Relaxed structures: amorphous Ta0.5Tb0.5O1.71N0.19 on 4H-SiC

The learned potential PET-MAD made the insulator by melting and quenching. DFT then relaxed each cell, the stacks only partly.

A periodic stack with two interfaces, and hydrogen caps where the channel is cut (C120H24N8O64Si120Ta16Tb16), relaxed in r2SCAN:
368
Lattice="9.2284 5.328 0 -9.2284 5.328 0 0 0 44.313" pbc="T T T"
Si -1.565 2.635 0.046
Si 1.53 2.598 -0.001
Si -6.162 5.302 0.046
Si 6.131 5.293 0.024
Si 1.558 7.958 0.021
Si -0.05 10.619 0.008
Si -3.079 5.303 0.05
Si 4.602 7.962 0.073
C 1.518 4.404 0.546
C -0.026 1.745 0.616
C -4.621 4.42 0.638
C -1.542 4.415 0.637
C 4.598 4.429 0.613
C -6.161 7.074 0.636
C -3.106 7.088 0.583
C 0.008 7.079 0.607
C 6.136 7.075 0.65
C -1.558 9.722 0.618
C 1.509 9.749 0.615
C 3.077 7.082 0.655
Si -0.003 1.771 2.516
Si -4.615 4.439 2.53
Si -1.533 4.436 2.519
Si 1.535 4.433 2.478
Si 4.61 4.437 2.496
Si -6.151 7.102 2.511
Si -3.085 7.104 2.494
Si 0.003 7.097 2.503
Si 3.079 7.096 2.526
Si 6.146 7.097 2.532
Si -1.541 9.755 2.515
Si 1.529 9.765 2.515
C -1.538 0.888 3.142
C 1.538 0.888 3.142
C -6.152 3.552 3.142
C -3.076 3.552 3.142
C 0 3.552 3.142
C 3.076 3.552 3.142
C 6.152 3.552 3.142
C -4.614 6.216 3.142
C -1.538 6.216 3.142
C 1.538 6.216 3.142
C 4.614 6.216 3.142
C 0 8.88 3.142
Si -1.538 0.888 5.036
Si 1.538 0.888 5.036
Si -6.152 3.552 5.036
Si -3.076 3.552 5.036
Si 0 3.552 5.036
Si 3.076 3.552 5.036
Si 6.152 3.552 5.036
Si -4.614 6.216 5.036
Si -1.538 6.216 5.036
Si 1.538 6.216 5.036
Si 4.614 6.216 5.036
Si 0 8.88 5.036
C -3.076 1.776 5.666
C 0 1.776 5.666
C 3.076 1.776 5.666
C -7.69 4.44 5.666
C -4.614 4.44 5.666
C -1.538 4.44 5.666
C 1.538 4.44 5.666
C 4.614 4.44 5.666
C 7.69 4.44 5.666
C -3.076 7.104 5.666
C 0 7.104 5.666
C 3.076 7.104 5.666
Si -3.076 1.776 7.554
Si 0 1.776 7.554
Si 3.076 1.776 7.554
Si -7.69 4.44 7.554
Si -4.614 4.44 7.554
Si -1.538 4.44 7.554
Si 1.538 4.44 7.554
Si 4.614 4.44 7.554
Si 7.69 4.44 7.554
Si -3.076 7.104 7.554
Si 0 7.104 7.554
Si 3.076 7.104 7.554
C 0 0 8.178
C -4.614 2.664 8.178
C -1.538 2.664 8.178
C 1.538 2.664 8.178
C 4.614 2.664 8.178
C -6.152 5.328 8.178
C -3.076 5.328 8.178
C 0 5.328 8.178
C 3.076 5.328 8.178
C 6.152 5.328 8.178
C -1.538 7.992 8.178
C 1.538 7.992 8.178
Si 0 0 10.071
Si -4.614 2.664 10.071
Si -1.538 2.664 10.071
Si 1.538 2.664 10.071
Si 4.614 2.664 10.071
Si -6.152 5.328 10.071
Si -3.076 5.328 10.071
Si 0 5.328 10.071
Si 3.076 5.328 10.071
Si 6.152 5.328 10.071
Si -1.538 7.992 10.071
Si 1.538 7.992 10.071
C -3.076 1.776 10.702
C 0 1.776 10.702
C 3.076 1.776 10.702
C -7.69 4.44 10.702
C -4.614 4.44 10.702
C -1.538 4.44 10.702
C 1.538 4.44 10.702
C 4.614 4.44 10.702
C 7.69 4.44 10.702
C -3.076 7.104 10.702
C 0 7.104 10.702
C 3.076 7.104 10.702
H -3.076 1.776 11.772
H 0 1.776 11.772
H 3.076 1.776 11.772
H -7.69 4.44 11.772
H -4.614 4.44 11.772
H -1.538 4.44 11.772
H 1.538 4.44 11.772
H 4.614 4.44 11.772
H 7.69 4.44 11.772
H -3.076 7.104 11.772
H 0 7.104 11.772
H 3.076 7.104 11.772
H -3.076 1.776 15.632
H 0 1.776 15.632
H 3.076 1.776 15.632
H -7.69 4.44 15.632
H -4.614 4.44 15.632
H -1.538 4.44 15.632
H 1.538 4.44 15.632
H 4.614 4.44 15.632
H 7.69 4.44 15.632
H -3.076 7.104 15.632
H 0 7.104 15.632
H 3.076 7.104 15.632
C -3.076 1.776 16.702
C 0 1.776 16.702
C 3.076 1.776 16.702
C -7.69 4.44 16.702
C -4.614 4.44 16.702
C -1.538 4.44 16.702
C 1.538 4.44 16.702
C 4.614 4.44 16.702
C 7.69 4.44 16.702
C -3.076 7.104 16.702
C 0 7.104 16.702
C 3.076 7.104 16.702
Si 0 0 17.333
Si -4.614 2.664 17.333
Si -1.538 2.664 17.333
Si 1.538 2.664 17.333
Si 4.614 2.664 17.333
Si -6.152 5.328 17.333
Si -3.076 5.328 17.333
Si 0 5.328 17.333
Si 3.076 5.328 17.333
Si 6.152 5.328 17.333
Si -1.538 7.992 17.333
Si 1.538 7.992 17.333
C 0 0 19.227
C -4.614 2.664 19.227
C -1.538 2.664 19.227
C 1.538 2.664 19.227
C 4.614 2.664 19.227
C -6.152 5.328 19.227
C -3.076 5.328 19.227
C 0 5.328 19.227
C 3.076 5.328 19.227
C 6.152 5.328 19.227
C -1.538 7.992 19.227
C 1.538 7.992 19.227
Si -3.076 1.776 19.85
Si 0 1.776 19.85
Si 3.076 1.776 19.85
Si -7.69 4.44 19.85
Si -4.614 4.44 19.85
Si -1.538 4.44 19.85
Si 1.538 4.44 19.85
Si 4.614 4.44 19.85
Si 7.69 4.44 19.85
Si -3.076 7.104 19.85
Si 0 7.104 19.85
Si 3.076 7.104 19.85
C -3.076 1.776 21.738
C 0 1.776 21.738
C 3.076 1.776 21.738
C -7.69 4.44 21.738
C -4.614 4.44 21.738
C -1.538 4.44 21.738
C 1.538 4.44 21.738
C 4.614 4.44 21.738
C 7.69 4.44 21.738
C -3.076 7.104 21.738
C 0 7.104 21.738
C 3.076 7.104 21.738
Si -1.538 0.888 22.369
Si 1.538 0.888 22.369
Si -6.152 3.552 22.369
Si -3.076 3.552 22.369
Si 0 3.552 22.369
Si 3.076 3.552 22.369
Si 6.152 3.552 22.369
Si -4.614 6.216 22.369
Si -1.538 6.216 22.369
Si 1.538 6.216 22.369
Si 4.614 6.216 22.369
Si 0 8.88 22.369
C -1.538 0.888 24.262
C 1.538 0.888 24.262
C -6.152 3.552 24.262
C -3.076 3.552 24.262
C 0 3.552 24.262
C 3.076 3.552 24.262
C 6.152 3.552 24.262
C -4.614 6.216 24.262
C -1.538 6.216 24.262
C 1.538 6.216 24.262
C 4.614 6.216 24.262
C 0 8.88 24.262
Si 0.006 1.769 24.887
Si 3.076 1.792 24.909
Si -7.687 4.443 24.897
Si -4.623 4.444 24.892
Si -1.528 4.448 24.863
Si 1.539 4.446 24.895
Si 4.617 4.437 24.91
Si -3.073 7.106 24.866
Si 0.009 7.118 24.913
Si 3.074 7.1 24.919
Si 6.153 7.1 24.868
Si -1.536 9.766 24.912
C -3.06 1.788 26.742
C -1.505 4.471 26.727
C -3.058 7.104 26.719
C 0.004 1.767 26.786
C 3.079 1.843 26.817
C 4.635 4.436 26.817
C -7.665 4.474 26.772
C -4.627 4.468 26.797
C 1.536 4.472 26.768
C 3.092 7.098 26.841
C 0.029 7.163 26.821
C -1.529 9.769 26.83
Si -1.521 2.701 27.267
Si -3.052 5.338 27.323
Si -4.586 2.685 27.363
Si 1.489 2.722 27.427
Si -9.197 5.316 27.443
Si 6.158 5.338 27.43
Si -6.162 5.405 27.418
Si 0.024 5.392 27.406
Si -4.545 7.978 27.427
Si -1.554 7.97 27.415
Si 3.081 5.29 27.463
Si 1.586 8.058 27.499
O -1.57 2.783 28.945
O -2.985 5.359 28.93
O -4.4 2.625 29.012
O 0.004 5.479 29.029
O 1.298 2.859 29.053
O 3.085 5.16 29.101
O -6.293 5.619 29.055
O -4.386 7.852 29.079
O -1.731 7.887 29.063
O 0.121 10.52 29.091
N 6.196 5.451 29.179
N 1.793 8.299 29.21
Ta -2.835 1.766 30.011
Tb 3.058 2.878 30.349
Ta -7.38 4.555 30.311
Tb -0.392 4.011 30.395
Ta -2.901 6.649 30.403
Tb 3.254 6.972 30.379
Tb -1.422 9.595 30.502
O -1.472 1.2 31.25
O -2.354 4.907 31.311
O -5.992 3.928 31.403
O -4.531 6.654 31.433
O 1.734 1.243 31.454
O 5.285 7.391 31.567
O 0.458 9.414 31.624
N -1.955 7.667 31.749
O 1.215 3.856 31.895
O 3.793 4.367 31.976
O 1.977 6.628 32.103
Tb -4.134 4.428 32.544
Tb 0.088 7.745 33.007
Ta 1.117 2.014 33.069
Ta 2.283 5.059 33.094
Tb -4.029 8.129 33.137
Tb 6.782 6.608 33.295
O 6.576 4.476 33.536
O -0.619 2.598 33.601
O 2.542 3 33.913
O 0.686 5.728 34.041
O -3.975 2.742 34.203
O -8.08 5.91 34.198
O -3.645 5.89 34.187
O 3.608 5.626 34.48
O 2.55 8.243 35.036
O -0.259 8.485 35.088
O -4.151 8.106 35.347
Ta 4.043 7.27 35.367
O -1.776 1.048 35.455
Tb 6.987 4.102 35.663
Tb -7.736 4.586 35.858
Ta -0.965 2.832 35.965
O 0.693 3.733 35.965
Tb -0.301 5.945 36.014
N -2.073 4.344 36.058
O -5.679 5.663 36.061
Ta -3.758 6.184 36.127
Tb 2.896 2.862 36.216
O -2.173 7.237 36.82
O 3.127 4.854 37.162
N 4.612 7.357 37.233
O 1.648 1.446 37.531
O 5.913 4.811 37.55
O 0.988 6.602 37.615
O -4.827 7.433 37.737
O -3.815 5.166 37.843
N -0.944 2.432 37.905
O 1.663 9.286 38.001
Ta 4.344 5.608 38.225
Tb -2.961 3.307 38.327
Tb -5.846 5.573 38.534
Tb -3.146 8.25 38.881
Ta 0.665 2.293 38.956
Ta 1.302 7.711 38.992
O 1.253 3.903 39.525
O 4.51 4.425 39.739
N 2.896 7.011 39.873
O -0.229 7.284 40.099
N 2.528 1.575 40.177
O 7.37 4.438 40.169
O -2.774 1.878 40.42
O -4.565 3.876 40.427
O -1.78 4.508 40.424
O -0.043 1.229 40.479
O -2.963 6.846 40.508
O 1.889 9.501 40.578
Tb 3.024 3.782 41.22
Ta 7.482 5.791 41.304
Ta -1.395 6.429 41.343
Ta 3.102 8.24 41.346
Ta -2.953 3.583 41.511
Ta -7.567 6.034 41.522
O 4.383 2.762 42.633
O 9.086 5.339 42.642
O -0.219 5.394 42.617
O 3.047 5.418 42.647
O 1.552 2.351 42.658
O -1.713 2.578 42.698
O -4.582 2.722 42.699
O -6.221 5.212 42.706
O -2.98 5.151 42.699
O 6.278 5.336 42.697
O -1.514 7.8 42.668
O 1.786 7.931 42.705
Si 4.566 2.669 44.215
Si -0.027 5.309 44.244
Si 3.071 5.324 44.251
Si -1.545 7.941 44.308

A periodic stack with two interfaces, and hydrogen caps where the channel is cut (C120H24N8O64Si120Ta16Tb16), relaxed in r2SCAN:
368
Lattice="9.2284 5.328 0 -9.2284 5.328 0 0 0 44.5608" pbc="T T T"
Si 4.577 2.679 0.02
Si 6.2 5.289 0.003
Si -1.464 7.915 0
Si 0.019 5.281 0.114
Si 3.115 5.346 0.086
C -0.004 1.744 0.549
C -4.62 4.429 0.591
C -1.542 4.404 0.616
C 1.574 4.402 0.649
C 4.641 4.435 0.648
C -6.161 7.063 0.587
C -3.08 7.108 0.568
C 3.085 7.111 0.624
C 6.157 7.073 0.593
C -1.514 9.707 0.63
C 1.539 9.738 0.637
C 0.035 7.062 0.685
Si -0.003 1.771 2.481
Si -4.618 4.437 2.489
Si -1.544 4.427 2.504
Si 1.546 4.43 2.529
Si 4.623 4.441 2.527
Si -6.155 7.091 2.5
Si -3.078 7.107 2.495
Si 0.008 7.102 2.539
Si 3.078 7.109 2.512
Si 6.153 7.1 2.486
Si -1.532 9.755 2.513
Si 1.539 9.761 2.514
C -1.538 0.888 3.142
C 1.538 0.888 3.142
C -6.152 3.552 3.142
C -3.076 3.552 3.142
C 0 3.552 3.142
C 3.076 3.552 3.142
C 6.152 3.552 3.142
C -4.614 6.216 3.142
C -1.538 6.216 3.142
C 1.538 6.216 3.142
C 4.614 6.216 3.142
C 0 8.88 3.142
Si -1.538 0.888 5.036
Si 1.538 0.888 5.036
Si -6.152 3.552 5.036
Si -3.076 3.552 5.036
Si 0 3.552 5.036
Si 3.076 3.552 5.036
Si 6.152 3.552 5.036
Si -4.614 6.216 5.036
Si -1.538 6.216 5.036
Si 1.538 6.216 5.036
Si 4.614 6.216 5.036
Si 0 8.88 5.036
C -3.076 1.776 5.666
C 0 1.776 5.666
C 3.076 1.776 5.666
C -7.69 4.44 5.666
C -4.614 4.44 5.666
C -1.538 4.44 5.666
C 1.538 4.44 5.666
C 4.614 4.44 5.666
C 7.69 4.44 5.666
C -3.076 7.104 5.666
C 0 7.104 5.666
C 3.076 7.104 5.666
Si -3.076 1.776 7.554
Si 0 1.776 7.554
Si 3.076 1.776 7.554
Si -7.69 4.44 7.554
Si -4.614 4.44 7.554
Si -1.538 4.44 7.554
Si 1.538 4.44 7.554
Si 4.614 4.44 7.554
Si 7.69 4.44 7.554
Si -3.076 7.104 7.554
Si 0 7.104 7.554
Si 3.076 7.104 7.554
C 0 0 8.178
C -4.614 2.664 8.178
C -1.538 2.664 8.178
C 1.538 2.664 8.178
C 4.614 2.664 8.178
C -6.152 5.328 8.178
C -3.076 5.328 8.178
C 0 5.328 8.178
C 3.076 5.328 8.178
C 6.152 5.328 8.178
C -1.538 7.992 8.178
C 1.538 7.992 8.178
Si 0 0 10.071
Si -4.614 2.664 10.071
Si -1.538 2.664 10.071
Si 1.538 2.664 10.071
Si 4.614 2.664 10.071
Si -6.152 5.328 10.071
Si -3.076 5.328 10.071
Si 0 5.328 10.071
Si 3.076 5.328 10.071
Si 6.152 5.328 10.071
Si -1.538 7.992 10.071
Si 1.538 7.992 10.071
C -3.076 1.776 10.702
C 0 1.776 10.702
C 3.076 1.776 10.702
C -7.69 4.44 10.702
C -4.614 4.44 10.702
C -1.538 4.44 10.702
C 1.538 4.44 10.702
C 4.614 4.44 10.702
C 7.69 4.44 10.702
C -3.076 7.104 10.702
C 0 7.104 10.702
C 3.076 7.104 10.702
H -3.076 1.776 11.772
H 0 1.776 11.772
H 3.076 1.776 11.772
H -7.69 4.44 11.772
H -4.614 4.44 11.772
H -1.538 4.44 11.772
H 1.538 4.44 11.772
H 4.614 4.44 11.772
H 7.69 4.44 11.772
H -3.076 7.104 11.772
H 0 7.104 11.772
H 3.076 7.104 11.772
H -3.076 1.776 15.632
H 0 1.776 15.632
H 3.076 1.776 15.632
H -7.69 4.44 15.632
H -4.614 4.44 15.632
H -1.538 4.44 15.632
H 1.538 4.44 15.632
H 4.614 4.44 15.632
H 7.69 4.44 15.632
H -3.076 7.104 15.632
H 0 7.104 15.632
H 3.076 7.104 15.632
C -3.076 1.776 16.702
C 0 1.776 16.702
C 3.076 1.776 16.702
C -7.69 4.44 16.702
C -4.614 4.44 16.702
C -1.538 4.44 16.702
C 1.538 4.44 16.702
C 4.614 4.44 16.702
C 7.69 4.44 16.702
C -3.076 7.104 16.702
C 0 7.104 16.702
C 3.076 7.104 16.702
Si 0 0 17.333
Si -4.614 2.664 17.333
Si -1.538 2.664 17.333
Si 1.538 2.664 17.333
Si 4.614 2.664 17.333
Si -6.152 5.328 17.333
Si -3.076 5.328 17.333
Si 0 5.328 17.333
Si 3.076 5.328 17.333
Si 6.152 5.328 17.333
Si -1.538 7.992 17.333
Si 1.538 7.992 17.333
C 0 0 19.227
C -4.614 2.664 19.227
C -1.538 2.664 19.227
C 1.538 2.664 19.227
C 4.614 2.664 19.227
C -6.152 5.328 19.227
C -3.076 5.328 19.227
C 0 5.328 19.227
C 3.076 5.328 19.227
C 6.152 5.328 19.227
C -1.538 7.992 19.227
C 1.538 7.992 19.227
Si -3.076 1.776 19.85
Si 0 1.776 19.85
Si 3.076 1.776 19.85
Si -7.69 4.44 19.85
Si -4.614 4.44 19.85
Si -1.538 4.44 19.85
Si 1.538 4.44 19.85
Si 4.614 4.44 19.85
Si 7.69 4.44 19.85
Si -3.076 7.104 19.85
Si 0 7.104 19.85
Si 3.076 7.104 19.85
C -3.076 1.776 21.738
C 0 1.776 21.738
C 3.076 1.776 21.738
C -7.69 4.44 21.738
C -4.614 4.44 21.738
C -1.538 4.44 21.738
C 1.538 4.44 21.738
C 4.614 4.44 21.738
C 7.69 4.44 21.738
C -3.076 7.104 21.738
C 0 7.104 21.738
C 3.076 7.104 21.738
Si -1.538 0.888 22.369
Si 1.538 0.888 22.369
Si -6.152 3.552 22.369
Si -3.076 3.552 22.369
Si 0 3.552 22.369
Si 3.076 3.552 22.369
Si 6.152 3.552 22.369
Si -4.614 6.216 22.369
Si -1.538 6.216 22.369
Si 1.538 6.216 22.369
Si 4.614 6.216 22.369
Si 0 8.88 22.369
C -1.538 0.888 24.262
C 1.538 0.888 24.262
C -6.152 3.552 24.262
C -3.076 3.552 24.262
C 0 3.552 24.262
C 3.076 3.552 24.262
C 6.152 3.552 24.262
C -4.614 6.216 24.262
C -1.538 6.216 24.262
C 1.538 6.216 24.262
C 4.614 6.216 24.262
C 0 8.88 24.262
Si 6.145 7.104 24.835
Si 0.01 1.775 24.875
Si 3.077 1.777 24.905
Si 4.614 4.434 24.885
Si -4.622 4.452 24.887
Si -1.544 4.454 24.883
Si 1.543 4.453 24.913
Si -3.084 7.104 24.908
Si -0.002 7.109 24.925
Si 3.065 7.111 24.904
Si -1.533 9.765 24.887
Si 1.532 9.762 24.927
C -3.094 1.798 26.729
C 0.014 1.806 26.825
C 3.059 1.786 26.794
C 4.613 4.45 26.76
C -4.634 4.478 26.752
C 1.54 4.486 26.804
C 7.687 4.471 26.76
C -3.099 7.118 26.805
C -0.038 7.127 26.817
C 3.056 7.135 26.783
C 1.514 9.778 26.839
C -1.565 4.479 26.857
Si -1.554 2.686 27.077
Si 6.144 5.35 27.325
Si -4.641 2.709 27.371
Si 1.57 2.732 27.449
Si 4.59 2.678 27.428
Si -6.176 5.336 27.418
Si 3.102 5.376 27.4
Si -1.582 8.034 27.415
Si -0.018 0.011 27.486
Si -3.144 5.365 27.476
Si 0.009 5.368 27.507
Si 1.504 7.989 27.517
N -4.529 2.796 29.038
O 3.293 5.378 29.027
O 6.191 5.493 28.959
O -1.772 8.221 29.049
O 4.523 2.704 29.07
O 1.672 2.787 29.07
O -6.096 5.257 29.085
O -3.327 5.428 29.125
O -0.023 5.367 29.107
O 1.434 7.885 29.119
N -0.133 0.1 29.196
Ta -4.792 4.316 30.155
Ta 7.604 4.716 30.154
Ta 3.448 3.895 30.383
Tb 0.911 1.55 30.721
Tb 0.717 6.61 30.714
Tb 5.044 6.636 30.713
Tb -3.051 7.273 30.794
O -3.083 3.364 31.113
N 5.084 4.321 31.169
O 2.298 5.176 31.429
O 7.229 6.078 31.395
O 3.451 8.469 31.419
O 2.79 2.516 31.546
O -1.353 8.75 31.526
O -4.509 5.706 31.616
O -1.361 5.816 31.631
O -7.801 5.103 31.91
O -0.01 3.18 31.993
Ta -1.692 4.052 32.158
Ta 2.265 9.156 32.915
O -3.662 7.766 32.976
O 1.332 7.558 33.204
Tb 1.97 3.838 33.29
Tb 6.701 4.518 33.361
Ta -4.837 6.415 33.488
O -2.331 4.052 33.843
O -5.312 4.423 33.761
O -0.871 0.57 34.07
N 2.712 1.776 34.169
O 5.147 5.958 34.359
O -7.807 4.515 34.586
Ta 0.764 1.164 34.674
O 0.412 3.117 34.746
O -1.506 8.461 34.874
O -3.82 6.126 35.116
O 2.588 4.715 35.227
Tb -3.96 3.83 35.497
Tb 0.592 8.018 35.496
O 5.083 3.5 35.601
Ta 4.136 5.634 35.889
O 3.169 7.238 36.133
Ta -2.73 7.679 36.159
O 1.085 1.171 36.462
Tb 3.123 2.512 36.632
Tb -0.101 4.374 36.578
O -0.991 6.586 36.591
N -2.157 3.616 36.826
O 5.653 6.362 37.289
O -5.202 4.153 37.374
O 3.797 4.452 37.565
O -3.857 6.644 37.616
O 0.752 8.95 37.596
O -2.354 8.769 37.657
O 1.47 3.52 37.901
Ta -2.516 2.395 38.173
O 1.116 6.133 38.271
O -0.8 1.823 38.545
Tb -8.343 5.756 38.505
O -6.292 6.525 38.48
Tb 2.675 7.996 38.459
Ta -4.761 5.438 38.765
Tb -0.724 7.637 38.772
Ta 2.349 4.83 39.058
Tb 5.496 4.774 39.083
O -3.578 3.546 39.307
O 3.627 6.251 39.294
O -6.406 4.389 40.043
N 3.634 3.65 40.239
O 6.562 6.481 40.34
O -3.982 5.785 40.427
O 0.941 7.988 40.362
N -2.137 9.136 40.5
O -8.966 5.325 40.601
O -1.172 6.378 40.596
O 1.496 5.098 40.901
Ta 7.603 5.324 41.433
Tb -3.203 3.554 41.571
Tb -3.107 7.309 41.647
Ta 1.617 9.595 41.609
Ta 0.306 6.636 41.747
Ta 2.855 3.859 41.937
O -1.632 2.602 42.824
N 1.437 7.982 42.805
O -4.618 2.72 42.884
O 1.64 2.699 42.861
O 4.398 2.84 42.916
O -6.434 5.163 42.851
O 6.382 5.163 42.934
O -3.071 5.358 42.913
O -1.272 7.655 42.925
O -0.007 10.398 42.907
O 0.124 5.281 43.049
O 3.239 5.357 42.991
Si -1.553 2.629 44.447
Si 1.535 2.632 44.533
Si -6.18 5.274 44.511
Si -3.073 5.31 44.54
Si 1.54 7.967 44.548
Si 4.622 7.975 44.493
Si 0.005 10.589 44.556
